Relaxed structures from a DFT study of a free-standing (100) film of 12 cation layers cut from tetragonal (P42/nmc) ZrO2; indexed on a 3.6 × 3.6 × 5.2 Å cell, bare

They can include metastable forms, forms that only their symmetry keeps from distorting, and reference structures, such as a clean host or a free molecule. Many lattices were held, and may come from another functional. Learned potentials proposed many of the starting structures, and made any amorphous part.

A film (48 O and 24 Zr atoms), relaxed in r2SCAN+rVV10:
72
Lattice="5.2038 0 0 0 7.1895 0 0 0 34.5" pbc="T T F"
O 0.57 1.797 6.99
O 0.57 5.391 6.99
O 3.019 1.797 7.052
O 3.019 5.392 7.052
Zr 1.71 -0.001 7.353
Zr 1.709 3.594 7.353
Zr 4.373 1.797 8.56
Zr 4.373 5.392 8.56
O 0.326 3.594 8.826
O 0.325 7.189 8.825
O 2.991 0 8.912
O 2.991 3.595 8.912
O 3.911 1.797 10.674
O 3.911 5.392 10.675
O 1.355 1.796 10.831
O 1.355 5.392 10.832
Zr 2.36 -0.001 10.939
Zr 2.358 3.594 10.938
Zr 5.048 1.796 12.416
Zr 5.048 5.393 12.416
O 0.91 0 12.588
O 3.548 0 12.567
O 0.908 3.594 12.584
O 3.548 3.595 12.566
O 4.193 1.794 14.346
O 4.193 5.395 14.347
O 1.603 1.802 14.416
O 1.603 5.387 14.415
Zr 2.608 0 14.465
Zr 2.61 3.595 14.457
Zr 0.063 1.797 16.114
Zr 0.062 5.392 16.114
O 1.102 -0.001 16.165
O 3.72 0 16.183
O 1.114 3.595 16.199
O 3.718 3.594 16.172
Zr 2.724 0 18.022
O 1.684 1.783 17.985
O 4.286 1.814 17.965
Zr 2.703 3.595 18.004
O 1.684 5.406 17.987
O 4.287 5.374 17.964
Zr 0.139 1.778 19.742
O 1.178 3.594 19.729
Zr 0.14 5.412 19.742
O 1.195 0.001 19.816
O 3.805 3.596 19.787
O 3.778 7.187 19.756
Zr 2.77 3.595 21.539
O 4.305 1.683 21.562
O 1.702 1.866 21.592
O 1.702 5.325 21.586
O 4.303 5.503 21.566
Zr 2.774 0.001 21.672
O 1.127 7.188 23.097
O 3.947 3.589 23.224
Zr 0.18 1.777 23.328
Zr 0.181 5.413 23.326
O 3.806 0.003 23.533
O 1.301 3.6 23.511
Zr 2.803 3.597 25.036
O 1.738 1.649 25.095
O 1.741 5.543 25.115
O 4.346 2.004 25.265
O 4.346 5.182 25.255
Zr 3.05 0.002 25.577
Zr 0.512 1.87 26.803
O 1.92 3.584 26.812
Zr 0.493 5.316 26.808
O 4.518 7.178 26.951
O 1.751 0.029 27.168
O 4.825 3.605 27.51

A film (48 O and 24 Zr atoms), relaxed in r2SCAN+rVV10:
72
Lattice="5.2038 0 0 0 7.1895 0 0 0 34.2" pbc="T T F"
O 0.335 1.796 6.988
O 0.335 5.391 6.988
O 2.783 1.797 7.052
O 2.783 5.392 7.052
Zr 1.477 -0.001 7.357
Zr 1.477 3.594 7.357
Zr 4.14 1.797 8.554
Zr 4.14 5.392 8.554
O 0.089 3.594 8.821
O 0.089 7.189 8.821
O 2.759 0 8.917
O 2.759 3.595 8.917
O 3.699 1.797 10.677
O 3.699 5.392 10.677
O 1.149 1.797 10.831
O 1.149 5.392 10.831
Zr 2.157 -0.001 10.956
Zr 2.157 3.594 10.956
Zr 4.851 1.797 12.402
Zr 4.851 5.392 12.402
O 0.709 0 12.586
O 3.355 0 12.58
O 0.709 3.594 12.586
O 3.355 3.595 12.58
O 1.454 1.797 14.431
O 4.036 1.797 14.358
O 1.454 5.392 14.431
O 4.036 5.392 14.358
Zr 2.463 0 14.507
Zr 2.463 3.595 14.507
Zr 5.139 1.797 16.092
Zr 5.139 5.392 16.092
O 0.97 0 16.191
O 3.589 0 16.208
O 0.97 3.595 16.191
O 3.589 3.595 16.208
O 1.627 1.798 18.005
O 4.211 1.797 17.989
O 1.627 5.392 18.005
O 4.211 5.392 17.989
Zr 2.662 0 18.104
Zr 2.662 3.595 18.104
Zr 0.135 1.798 19.688
Zr 0.135 5.392 19.688
O 1.143 0 19.764
O 3.766 0 19.839
O 1.143 3.595 19.764
O 3.766 3.595 19.839
O 1.896 1.798 21.611
O 4.453 1.797 21.618
O 1.896 5.393 21.611
O 4.453 5.392 21.618
Zr 2.959 0.001 21.797
Zr 2.959 3.595 21.797
Zr 0.45 1.798 23.24
Zr 0.45 5.393 23.24
O 1.459 0.001 23.367
O 1.459 3.595 23.367
O 4.113 0 23.52
O 4.113 3.595 23.52
O 5.057 1.797 25.281
O 5.057 5.392 25.281
O 2.523 1.798 25.377
O 2.523 5.393 25.377
Zr 3.676 0 25.645
Zr 3.676 3.595 25.645
Zr 1.137 1.798 26.841
Zr 1.137 5.393 26.841
O 5.036 0 27.146
O 5.036 3.595 27.146
O 2.28 0.001 27.212
O 2.28 3.596 27.212
